Relaxed surfaces of Ga2Co3Mn3 (R3m)

Miller indices refer to the conventional cell with roughly a = 4.1 Å, c = 19.9 Å. A slab's termination, or an adsorbate's site, needn't be the most stable one. Unless it was free, the lattice is the bulk crystal's, which may come from another functional.

A (11-20) slab with O added as an adsorbate (15 Co, 10 Ga, 15 Mn and 1 O atoms, net moment 29.6 μB), relaxed in RPBE with the first 24 atoms held:
41
Lattice="7.1372 0 0 2.3791 6.7413 0 0 0 22.5213" pbc="T T F"
Ga 4.812 3.305 5.644
Ga 7.143 0.104 5.81
Mn 2.379 4.219 5.849
Mn 7.098 5.135 5.842
Mn 2.403 1.623 5.897
Co 4.805 0.877 5.989
Co 7.125 2.557 5.988
Co 4.673 5.808 5.96
Co 3.61 2.565 7.912
Mn 5.93 4.199 7.903
Co 8.312 5.879 7.93
Ga 3.559 0.063 7.956
Co 1.186 0.827 7.956
Mn 5.955 1.66 7.961
Ga 1.212 3.292 7.962
Mn 3.548 5.086 7.979
Ga 7.127 0.064 10.011
Co 4.755 0.819 10.011
Mn 2.394 1.668 10.011
Co 7.144 2.562 10.011
Ga 4.759 3.285 10.011
Mn 2.377 4.214 10.011
Mn 7.137 5.086 10.011
Co 4.757 5.877 10.011
Ga 1.22 3.296 12.035
Mn 3.524 5.083 12.035
Ga 3.552 0.062 12.071
Co 1.18 0.837 12.056
Mn 5.951 1.671 12.074
Co 3.594 2.566 12.096
Mn 5.935 4.209 12.127
Co 8.294 5.883 12.113
Co 4.812 0.873 14.051
Mn 2.42 1.585 14.131
Co 7.16 2.641 14.071
Co 4.631 5.807 14.055
Ga 7.158 0.165 14.189
Mn 2.307 4.243 14.242
Mn 6.993 5.151 14.208
Ga 4.737 3.297 14.325
O 7.879 3.94 15.294

A (11-20) slab with O added as an adsorbate (15 Co, 10 Ga, 15 Mn and 1 O atoms, net moment 29.6 μB), relaxed in RPBE with the first 24 atoms held:
41
Lattice="7.1372 0 0 2.3791 6.7413 0 0 0 22.5213" pbc="T T F"
Ga 4.812 3.305 5.644
Ga 7.143 0.104 5.81
Mn 2.379 4.219 5.849
Mn 7.098 5.135 5.842
Mn 2.403 1.623 5.897
Co 4.805 0.877 5.989
Co 7.125 2.557 5.988
Co 4.673 5.808 5.96
Co 3.61 2.565 7.912
Mn 5.93 4.199 7.903
Co 8.312 5.879 7.93
Ga 3.559 0.063 7.956
Co 1.186 0.827 7.956
Mn 5.955 1.66 7.961
Ga 1.212 3.292 7.962
Mn 3.548 5.086 7.979
Ga 7.127 0.064 10.011
Co 4.755 0.819 10.011
Mn 2.394 1.668 10.011
Co 7.144 2.562 10.011
Ga 4.759 3.285 10.011
Mn 2.377 4.214 10.011
Mn 7.137 5.086 10.011
Co 4.757 5.877 10.011
Ga 1.217 3.304 12.034
Mn 3.534 5.082 12.042
Ga 3.548 0.075 12.07
Co 1.183 0.834 12.074
Mn 5.954 1.675 12.07
Co 3.602 2.565 12.12
Mn 5.941 4.202 12.103
Co 8.301 5.876 12.08
Co 4.801 0.911 14.048
Co 7.192 2.599 14.067
Co 4.646 5.817 14.051
Ga 7.102 0.067 14.172
Mn 2.394 1.569 14.194
Mn 2.345 4.183 14.24
Mn 7.046 5.199 14.176
Ga 4.85 3.338 14.343
O 1.519 2.813 15.286

A (11-20) slab (15 Co, 10 Ga and 15 Mn atoms, net moment 29.6 μB), relaxed in RPBE with the first 24 atoms held:
40
Lattice="7.1372 0 0 2.3791 6.7413 0 0 0 22.5213" pbc="T T F"
Ga 4.812 3.305 5.644
Ga 7.143 0.104 5.81
Mn 2.379 4.219 5.849
Mn 7.098 5.135 5.842
Mn 2.403 1.623 5.897
Co 4.805 0.877 5.989
Co 7.125 2.557 5.988
Co 4.673 5.808 5.96
Co 3.61 2.565 7.912
Mn 5.93 4.199 7.903
Co 8.312 5.879 7.93
Ga 3.559 0.063 7.956
Co 1.186 0.827 7.956
Mn 5.955 1.66 7.961
Ga 1.212 3.292 7.962
Mn 3.548 5.086 7.979
Ga 7.127 0.064 10.011
Co 4.755 0.819 10.011
Mn 2.394 1.668 10.011
Co 7.144 2.562 10.011
Ga 4.759 3.285 10.011
Mn 2.377 4.214 10.011
Mn 7.137 5.086 10.011
Co 4.757 5.877 10.011
Mn 3.546 5.087 12.045
Ga 3.556 0.065 12.065
Co 1.184 0.829 12.064
Mn 5.953 1.662 12.061
Co 3.609 2.567 12.106
Ga 1.212 3.292 12.059
Mn 5.931 4.202 12.118
Co 8.309 5.879 12.091
Co 4.796 0.884 14.034
Co 7.121 2.568 14.035
Mn 2.398 1.629 14.122
Co 4.665 5.816 14.06
Ga 7.135 0.114 14.207
Mn 2.366 4.224 14.179
Mn 7.09 5.143 14.178
Ga 4.804 3.314 14.373
